Relaxed point defects in W2SiBe3 (P4332)

Each is one defect in a periodic cell, named by the atoms that it adds and removes. Nearby atoms may have rearranged, and its site needn't be the most stable one. Unless it was free, the lattice is the bulk crystal's, which may come from another functional.

One interstitial H atom (Be24HSi8W16), relaxed in r2SCAN with the lattice free:
49
Lattice="-6.4073 -6.4107 -0.0064 6.4022 -0.0013 -6.4047 6.4049 -6.4083 0.0014" pbc="T T T"
W 0.003 -6.417 -6.41
Be 7.26 -8.819 -5.666
Be 7.264 -2.408 -5.661
Si 5.613 -10.44 -5.617
Be 2.438 -7.274 -5.626
Be 8.865 -7.267 -5.605
Be 3.982 -5.594 -5.639
Si 5.613 -3.999 -5.614
Be 10.412 -5.67 -5.55
W 4.818 -8.07 -4.824
W 1.606 -4.814 -4.815
W 8.012 -4.812 -4.807
W 4.809 -1.61 -4.805
H 4.456 -6.38 -4.413
Be 2.402 -8.873 -4.064
Be 2.404 -2.462 -4.059
Be 3.953 -10.48 -4.009
Si 0.797 -7.216 -4.012
Si 7.216 -7.216 -4.004
Be -0.854 -5.617 -3.957
Be 3.954 -4.043 -4.007
Be 5.64 -5.531 -3.913
W 0.003 -9.607 -3.208
W 6.405 -9.617 -3.211
W 3.166 -6.409 -3.169
W 3.203 -0.006 -3.201
Be 2.353 -10.416 -2.463
Be 2.351 -4.011 -2.458
Si 4.006 -8.817 -2.405
Be -0.8 -7.161 -2.355
Be 0.749 -5.557 -2.406
Be 7.165 -5.561 -2.395
Si 4.008 -2.407 -2.402
Be 5.624 -7.165 -2.329
W 1.604 -8.012 -1.604
W -1.598 -4.811 -1.61
W 4.814 -4.807 -1.597
W 1.61 -1.611 -1.608
Be 0.807 -10.365 -0.863
Be 0.803 -3.955 -0.859
Be -0.74 -8.766 -0.806
Be -2.346 -7.213 -0.759
Si -4.01 -5.615 -0.819
Si 2.406 -5.605 -0.796
Be -0.741 -2.353 -0.807
Be 4.064 -7.214 -0.746
W 0.014 -6.413 -0.009
W -3.198 -3.206 -0.007
W 3.212 -3.211 -0.003
